Relaxed structures: amorphous Si68Al32 oxynitride with 55% N

A learned potential made each cell by melting and quenching, and DFT then relaxed it at 0 K.

A cell of the glass, with its volume free (Al13N33O26Si28), relaxed in r2SCAN+rVV10:
100
Lattice="10.4531 0 0 0 10.4531 0 0 0 10.4531" pbc="T T T"
Si 5.734 2.699 0.012
N 6.881 7.187 0.241
O 4.256 3.347 0.343
N 6.976 3.823 0.36
Si 6.232 5.573 0.469
O 0.735 5.989 0.613
O 1.475 2.757 0.827
O 2.081 8.433 0.804
Si 3.526 9.121 0.935
Si 8.247 2.76 0.958
O 5.722 1.516 1.24
O 9.533 3.705 1.195
Al 1.415 0.866 1.295
N 7.535 9.743 1.339
O 2.776 4.838 1.431
N 3.168 0.337 1.507
O 0.186 9.835 1.543
Si 7.424 8.022 1.622
Si 4.151 4.092 1.907
Si 0.412 3.305 1.978
N 5.378 5.203 1.986
Si 1.538 5.776 1.994
O 4.315 8.49 2.145
Si 6.897 0.623 2.227
Si 4.33 1.202 2.343
N 8.97 7.611 2.368
N 8.096 1.835 2.509
O 0.296 1.811 2.69
Si 9.949 8.913 2.793
N 3.793 2.743 2.855
O 2.148 6.885 2.949
N 6.608 7.671 3.027
N 0.825 4.535 3.064
N 5.571 0.393 3.275
Si 9.361 1.332 3.612
Al 4.991 8.017 3.624
Al 5.777 5.397 3.827
Si 7.973 7.081 3.814
N 9.287 10.137 3.803
N 7.705 5.399 3.905
N 0.329 8.268 4.168
Si 1.752 7.446 4.444
Al 3.743 2.815 4.706
N 4.635 6.543 4.709
O 5.109 3.965 4.795
Si 0.93 4.587 4.789
O 1.253 0.21 4.997
Si 5.299 0.203 4.967
O 7.673 2.985 5.01
Si 10.428 9.674 5.068
O 9.761 1.756 5.158
N 3.907 1.08 5.278
Si 8.152 4.524 5.261
O 1.499 6.037 5.269
N 7.934 7.784 5.391
N 2.739 8.423 5.362
N 5.224 8.956 5.386
O 2.09 3.536 5.471
N 6.869 0.269 5.716
N 9.868 4.61 5.662
Al 2.695 10.251 5.84
Si 4.13 7.592 5.912
Si 6.856 8.978 6.072
Si 7.281 1.882 6.161
Al 5.608 4.194 6.525
N 7.249 5.189 6.614
Si 9.831 1.112 6.731
N 9.871 9.812 6.687
O 5.983 2.524 6.82
Si 7.732 6.832 6.873
Si 10.173 5.446 7.119
Al 2.354 3.876 7.327
N 8.429 1.741 7.396
N 4.04 4.567 7.351
O 0.715 1.64 7.504
N 9.344 6.813 7.584
N 3.855 7.339 7.638
N 6.75 8.058 7.573
N 2.711 10.211 7.739
Al 10.072 8.501 7.975
N 0.951 4.922 8.054
Si 1.88 1.031 8.495
Si 4.125 5.799 8.456
Si 3.046 8.673 8.521
Al 7.291 1.348 8.731
O 2.526 2.595 8.757
N 1.304 8.063 8.822
O 5.704 1.903 9.135
O 7.082 10.019 9.219
Al 6.077 8.406 9.306
Al 1.28 6.251 9.382
O 2.882 5.453 9.538
O 5.384 5.593 9.489
O 9.502 9.242 9.677
N 4.24 8.845 9.808
O 1.27 0.433 9.938
Al 2.601 3.724 10.2
N 8.378 1.471 10.289
Si 8.292 10.223 10.335
Al 0.762 9.105 10.363

A cell of the glass, with its volume free (Al13N31O27Si27), relaxed in r2SCAN+rVV10:
98
Lattice="10.463 0 0 0 10.463 0 0 0 10.463" pbc="T T T"
Al 1.823 0.889 0.202
N 9.831 3.791 0.266
O 6.44 5.632 0.305
O 3.748 8.331 0.256
Al 10.331 5.522 0.44
O 1.404 9.475 0.353
N 7.544 0.232 0.821
Al 8.182 8.978 0.803
O 3.174 4.796 1.095
Si 4.664 1.466 1.292
Si 9.527 2.485 1.275
O 3.143 1.076 1.399
O 6.971 7.893 1.49
O 9.721 8.602 1.504
Si 6.39 6.408 1.772
Si 0.797 8.835 1.831
N 7.899 2.634 1.903
Al 3.647 8.029 1.963
O 0.035 5.654 2.155
N 1.843 7.559 2.175
Si 7.416 1.02 2.276
N 0.169 2.044 2.479
N 4.721 6.564 2.496
N 5.653 0.994 2.57
Si 3.66 5.163 2.588
N 7.266 5.467 2.88
O 4.501 3.856 3.049
Si 7.692 3.83 3.135
Si 1.07 6.368 3.138
N 1.004 9.927 3.1
O 8.62 0.306 3.179
Si 10.254 0.613 3.388
N 4.118 9.08 3.461
N 2.403 5.368 3.746
Si 5.037 0.032 3.914
Al 0.1 2.883 4.121
N 9.048 3.802 4.076
O 6.599 3.213 4.268
Al 2.495 9.918 4.26
Al 4.742 7.401 4.4
Si 5.208 3.972 4.528
Al 7.173 6.095 4.641
O 6.494 10.221 4.641
N 3.76 0.778 4.79
N 0.605 6.745 4.774
O 6.534 7.752 4.806
N 0.086 1.137 4.986
O 5.477 5.532 4.959
Si 2.148 6.123 5.343
Si 7.374 9.07 5.433
N 9.08 8.719 5.478
N 3.325 7.332 5.572
O 4.26 3.358 5.651
Si 9.124 4.266 5.677
O 0.253 3.677 5.776
N 8.572 5.872 5.778
Si 9.757 7.124 5.847
O 1.708 9.405 5.895
Al 10.388 9.991 6.043
Si 3.749 1.852 6.083
O 2.202 2.274 6.524
Al 0.367 2.009 6.669
Si 2.878 8.477 6.749
O 8.434 3.227 6.767
N 1.984 5.467 6.898
O 4.166 9.35 7.035
O 6.988 9.387 6.956
Al 2.223 3.806 7.472
N 10.345 7.121 7.509
N 10.23 0.509 7.57
N 4.5 1.599 7.573
Si 1.359 6.458 8.145
O 0.593 3.149 8.164
Si 7.659 3.211 8.201
O 6.088 3.554 8.155
N 2.293 7.951 8.338
Al 4.454 10.453 8.305
Si 7.015 8.926 8.506
N 7.254 7.254 8.577
Si 4.781 2.806 8.727
Al 9.14 7.647 8.724
N 3.516 3.921 8.832
N 7.906 1.659 8.943
O 8.12 4.613 8.895
Si 9.309 0.52 8.958
O 2.912 0.007 9.315
N 8.637 9.352 9.283
N 5.917 9.962 9.252
Si 7.515 5.94 9.588
Si 0.323 2.886 9.725
N 1.341 5.556 9.666
Si 2.607 8.878 9.747
Si 6.708 0.849 9.939
Si 2.577 4.424 10.124
O 9.047 6.544 10.186
N 10.317 1.289 10.265
N 5.324 1.961 10.277
O 1.853 2.843 10.402

A cell of the glass, with its volume free (Al13N33O26Si28), relaxed in r2SCAN+rVV10:
100
Lattice="10.3834 0 0 0 10.3834 0 0 0 10.3834" pbc="T T T"
O 6.398 2.502 0.211
O 6.833 8.845 0.186
N 10.362 9.589 0.153
O 5.037 0.058 0.309
Si 6.841 0.17 0.441
Si 5.005 3.352 0.412
Si 3.562 0.972 0.68
Al 0.94 4.879 0.805
N 5.534 4.883 0.805
N 4.859 7.449 1.035
O 10.227 1.566 1.133
Si 0.632 0.095 1.421
N 2.358 0.151 1.466
N 4.13 2.4 1.516
Si 6.537 7.883 1.574
O 9.771 4.284 1.771
N 7.468 6.531 1.85
N 7.288 0.119 2.052
N 1.894 5.299 2.233
Si 10.024 2.705 2.301
Si 6.224 5.376 2.306
Si 4.3 7.388 2.785
N 10.374 9.79 2.849
O 7.393 4.319 2.867
Al 8.782 5.608 2.884
O 1.106 2.597 2.984
Al 3.153 9.994 2.989
N 2.886 8.204 3.091
N 5.785 8.385 3.054
Al 8.777 0.24 3.177
Si 4.499 2.107 3.19
Si 6.15 10.009 3.241
N 4.718 0.45 3.26
N 8.814 2.123 3.342
N 4.856 5.737 3.394
Al 1.032 8.372 3.4
O 0.148 6.823 3.613
O 5.959 2.607 3.654
Si 1.268 5.416 3.726
Si 7.49 3.002 3.856
N 2.302 0.531 4.34
Si 1.759 2.107 4.367
N 3.425 2.931 4.352
O 0.02 4.552 4.459
O 8.243 5.994 4.511
O 7.309 10.205 4.469
Si 4 4.745 4.642
N 2.479 5.547 5.02
O 1.365 8.605 5.124
Al 9.451 6.971 5.165
Si 2.444 9.778 5.51
N 7.705 3.247 5.584
N 9.154 8.715 5.574
N 0.641 2.189 5.667
Al 9.806 3.56 5.795
O 4.039 9.504 5.785
N 4.961 4.147 5.978
Si 7.816 9.536 5.96
Al 4.128 2.506 6.255
N 5.514 1.155 6.5
Si 2.002 6.344 6.471
Si 6.523 4.293 6.609
N 0.294 6.737 6.602
Al 0.257 8.719 6.61
O 8.148 0.627 6.693
Si 7.07 1.849 6.674
O 6.75 5.856 6.79
O 2.886 7.646 6.848
Si 5.217 9.874 6.848
N 6.562 8.759 6.883
N 1.688 10.149 7.021
Si 1.249 1.476 7.11
N 2.664 2.45 7.383
O 9.877 4.235 7.575
Si 6.756 7.147 7.805
N 6.924 3.075 7.893
O 2.263 5.501 7.859
Al 2.828 8.989 7.964
Al 9.763 6.048 8.106
N 0.038 1.585 8.324
O 10.044 8.91 8.294
O 4.469 9.574 8.324
O 8.26 6.908 8.377
Si 10.257 3.168 8.905
Si 2.708 2.878 9.031
N 5.483 7.044 8.96
Al 9.546 0.145 9.151
Si 2.122 6.421 9.208
Si 7.514 2.477 9.396
O 4.185 3.518 9.399
N 2.204 8.141 9.398
N 7.798 0.768 9.538
O 2.917 1.365 9.656
N 1.289 3.664 9.742
N 0.406 6.423 9.728
Si 0.506 8.283 9.661
O 8.861 3.328 9.76
Al 5.068 8.693 9.848
O 3.24 5.786 10.163
Si 4.821 6.152 10.273

A cell of the glass, with its volume free (Al14N34O28Si29), relaxed in r2SCAN+rVV10:
105
Lattice="10.6752 0 0 0 10.6752 0 0 0 10.6752" pbc="T T T"
Al 4.635 2.967 0.006
Al 1.871 4.918 0.018
N 1.422 1.086 0.175
O 8.399 2.657 0.273
N 1.243 6.928 0.476
N 4.266 7.705 0.619
O 2.351 9.365 0.61
N 6.07 5.668 0.717
Si 9.751 3.482 0.811
O 8.793 10.211 0.961
Al 7.853 1.007 1.067
Si 2.647 7.873 1.136
O 4.906 10.276 1.105
Si 8.717 8.637 1.298
N 3.111 5.182 1.405
Si 5.753 7.191 1.359
N 5.101 3.304 1.699
O 9.114 4.663 1.745
Si 1.028 1.539 1.844
O 10.23 2.233 1.794
Si 4.804 4.965 1.801
N 7.038 8.294 1.868
Al 0.669 6.959 2.339
N 10.048 8.315 2.401
Al 5.931 9.955 2.456
O 0.863 0.11 2.645
N 2.046 2.668 2.672
Si 2.22 4.463 2.685
N 6.979 0.78 2.76
N 5.157 6.459 2.843
N 2.46 7.759 2.815
O 0.905 5.358 2.927
Al 5.956 2.364 2.996
O 7.298 3.41 3.348
Si 8.513 4.462 3.264
Si 10.504 9.705 3.301
Al 6.977 7.445 3.631
Si 4.006 7.557 3.583
N 5.191 8.867 3.819
O 3.295 4.355 3.936
N 7.919 5.933 3.906
Si 3.105 2.709 4.061
O 9.335 10.449 4.063
N 4.55 1.868 4.204
O 9.739 4.017 4.228
Al 7.886 0.674 4.49
O 0.72 9.02 4.627
N 3.584 7.067 5.109
N 7.481 8.494 5.157
Al 1.935 7.713 5.381
Si 5.94 9.246 5.357
O 2.281 2.573 5.471
N 6.229 0.186 5.608
Si 7.766 5.723 5.571
N 8.462 1.872 5.699
Si 5.004 1.338 5.765
Al 9.58 3.343 5.782
O 6.207 6.102 5.97
Si 0.592 9.811 6.122
O 7.859 4.246 6.231
O 0.821 0.696 6.325
N 9.065 6.617 6.329
Si 4.729 6.699 6.275
Si 8.588 8.269 6.436
O 2.057 9.165 6.532
O 3.622 0.677 6.658
Si 2.153 1.584 6.725
N 5.634 2.645 6.702
Si 7.378 2.662 6.695
N 1.29 6.592 6.659
N 5.14 8.433 6.734
O 9.884 9.247 6.697
Si 10.467 5.922 7.027
N 10.449 4.255 7.143
N 3.99 5.541 7.296
Al 4.885 3.995 7.655
Si 2.527 6.295 7.848
Al 3.377 9.497 7.751
N 7.82 8.279 8.032
N 1.939 2.4 8.175
O 8.012 2.611 8.165
Si 6.139 8.417 8.18
Al 0.706 3.774 8.604
N 2.984 7.772 8.629
O 10.18 6.799 8.685
O 1.872 5.244 8.911
O 2.384 10.559 8.871
N 5.687 7.025 9.107
Si 8.535 7.097 9.112
N 5.036 9.503 9.109
O 7.826 5.637 9.174
N 5.698 3.92 9.354
Al 7.201 2.598 9.624
Si 4.313 7.901 9.643
Si 2.473 1.82 9.687
Si 6.282 5.518 9.739
O 0.333 9.187 9.709
O 4.115 1.358 9.913
Si 0.06 7.64 10.13
Si 1.516 10.179 10.208
Si 5.234 0.135 10.302
O 2.914 3.312 10.34
N 6.588 1.076 10.356
N 0.244 3.987 10.404
N 9.074 7.63 10.633

A cell of the glass, with its volume free (Al13N33O26Si28), relaxed in r2SCAN+rVV10:
100
Lattice="10.5273 0 0 0 10.5273 0 0 0 10.5273" pbc="T T T"
N 10.228 4.256 0.009
O 6.049 1.525 0.326
N 4.882 5.556 0.302
N 7.192 9.368 0.329
Al 4.254 1.64 0.449
N 6.808 4.062 0.525
O 0.862 1.963 0.617
N 8.534 2.026 0.579
Al 8.677 8.328 0.573
O 2.289 6.159 0.655
O 10.387 7.205 0.67
Si 10.026 2.805 0.766
Al 9.494 5.68 0.875
Si 1.481 7.54 0.959
N 2.743 0.411 1.143
Si 4.081 9.651 1.227
Al 6.793 0.127 1.446
Si 5.378 4.358 1.459
N 4.166 3.089 1.61
O 3.54 8.292 1.785
N 5.178 10.498 2.307
N 9.106 8.572 2.442
Al 8.171 2.254 2.456
O 9.852 2.919 2.513
N 1.296 7.851 2.64
Si 1.914 0.482 2.701
O 8.073 0.488 2.665
N 9.749 5.752 2.706
Si 3.125 3.35 2.886
N 0.287 0.355 3.021
Si 10.239 7.398 2.993
N 5.79 5.001 3.075
Si 9.314 10.019 3.261
Al 2.833 8.189 3.518
N 2.161 2.087 3.585
N 2.993 4.796 3.598
Si 4.343 5.715 3.571
O 3.011 10.109 3.593
N 7.015 2.748 3.723
Al 0.224 2.06 3.8
Si 4.636 0.042 3.919
N 4.398 7.28 3.905
Si 6.816 4.336 4.352
Si 9.689 5.432 4.357
N 4.57 1.569 4.793
O 8.172 5.07 4.789
N 10.044 7.128 4.807
N 9.018 9.907 4.934
O 6.992 7.636 4.957
O 5.183 9.514 4.996
O 0.195 4.416 5.121
Si 5.428 7.875 5.108
Si 6.213 2.183 5.168
Si 2.917 1.848 5.349
O 2.465 8.35 5.323
Al 8.529 8.185 5.407
N 10.155 1.97 5.512
O 2.308 0.448 5.886
N 6.108 3.796 5.873
Si 8.99 0.754 5.967
N 7.256 1.245 6.079
Si 0.507 3.255 6.298
N 2.249 2.968 6.426
Si 1.998 9.501 6.401
N 4.838 7.058 6.467
Si 0.187 7.414 6.46
O 1.463 6.461 6.731
Al 3.045 7.214 6.878
N 0.481 9.036 6.932
O 9.053 7.369 7.02
Si 6.109 3.845 7.639
O 3.04 9.038 7.585
N 9.003 0.501 7.667
Si 7.424 1.113 7.787
O 0.117 3.639 7.829
O 4.664 3.278 8.041
Si 5.362 6.82 8.033
Al 2.975 3.172 8.177
N 6.328 5.415 8.396
Al 10.196 9.882 8.399
O 6.375 0.085 8.462
N 7.184 2.703 8.52
O 10.425 6.087 8.739
O 6.273 8.025 8.665
N 3.755 6.869 8.783
Al 9.009 7.068 8.813
O 0.992 0.253 9.145
Si 0.559 4.662 9.084
N 2.289 4.528 9.181
Al 3.236 8.626 9.277
O 9.369 8.699 9.414
Si 6.163 9.419 9.55
O 3.069 1.826 9.567
Si 3.307 5.692 9.997
Si 6.592 5.552 10.137
N 4.532 9.659 10.121
Si 7.208 2.611 10.239
Si 1.801 0.99 10.265
O 1.842 8.568 10.289
N 8.029 6.499 10.417

A cell of the glass, with its volume free (Al13N33O28Si29), relaxed in r2SCAN+rVV10:
103
Lattice="10.6364 0 0 0 10.6364 0 0 0 10.6364" pbc="T T T"
N 9.395 3.566 0.146
O 4.13 6.348 0.166
N 6.806 5.252 0.362
N 4.082 9.479 0.468
N 8.99 9.571 0.47
O 10.169 1.05 0.801
Si 2.492 9.993 0.844
Si 7.785 8.43 0.862
Si 5.024 2.83 0.952
Al 3.478 7.681 0.957
Si 10.282 2.62 1.197
N 0.217 5.614 1.178
N 1.772 8.506 1.201
Al 2.662 2.009 1.323
N 6.038 0.272 1.374
N 1.261 3.131 1.372
O 8.635 7.142 1.351
N 6.703 2.902 1.579
Si 9.537 10.509 1.743
O 6.651 8.409 2.143
O 2.485 0.422 2.155
Si 1.263 4.648 2.188
Al 6.972 4.744 2.233
Si 9.669 6.303 2.239
N 3.993 2.985 2.271
Al 5.109 9.548 2.262
Si 6.917 1.303 2.381
O 2.733 5.313 2.478
O 4.274 7.848 2.504
N 8.31 0.337 2.722
O 9.562 2.611 2.663
Si 1.014 8.539 2.742
O 0.004 9.893 2.823
N 8.632 5.133 2.999
O 0.01 7.302 3.137
Si 3.937 4.407 3.252
N 5.495 5.308 3.313
Al 5.746 7.232 3.294
O 4.436 10.524 3.593
Si 9.517 3.841 3.708
Si 2.863 0.034 3.78
N 0.533 4.38 3.797
N 2.095 9.095 3.945
O 6.781 1.469 4.056
Si 8.011 0.355 4.4
N 1.87 1.072 4.675
O 5.094 8.33 4.67
O 6.98 6.944 4.78
Al 0.521 10.373 4.84
N 3.37 4.124 4.858
Al 1.926 2.87 5.035
Al 3.268 8.049 5.008
O 8.933 3.226 5.077
O 9.484 0.523 5.208
Al 6.025 5.446 5.192
N 7.563 9.622 5.271
Al 0.658 5.241 5.455
N 2.036 6.602 5.636
Si 6.509 8.38 5.568
O 6.653 4.08 5.926
N 0.046 8.98 5.926
Si 3.246 5.328 6.143
N 4.691 6.209 6.237
Si 7.935 3.264 6.373
N 1.048 3.679 6.393
O 3.257 9.11 6.363
Al 9.083 9.71 6.4
N 10.215 6.249 6.603
Si 0.693 7.568 6.574
O 7.423 1.791 6.965
N 6.331 8.193 7.259
O 8.766 4.05 7.513
O 3.036 4.739 7.693
Si 5.175 6.993 7.686
Si 9.756 5.29 7.914
Si 2.842 8.799 7.858
O 4.987 2.164 7.982
Si 1.638 3.844 7.956
O 1.425 7.985 8.004
N 8.516 9.713 8.128
Si 6.464 1.499 8.284
O 3.973 7.798 8.486
Si 6.995 9.136 8.58
O 2.711 10.267 8.552
O 0.168 0.54 8.71
N 2.333 2.413 8.72
N 5.992 5.926 8.743
N 0.486 4.707 8.878
Si 1.708 0.829 8.994
N 6.054 10.56 9.032
Si 3.996 2.597 9.187
N 9.02 5.941 9.364
O 7.142 2.302 9.488
Al 9.525 10.28 9.478
Si 7.398 6.358 9.708
N 7.075 8.048 9.987
N 4.616 3.831 10.199
Si 5.205 5.384 10.159
Si 10.21 4.986 10.307
Si 5.188 0.087 10.551
O 1.86 0.605 10.631
N 4.238 1.555 10.616
Al 7.624 3.481 10.599
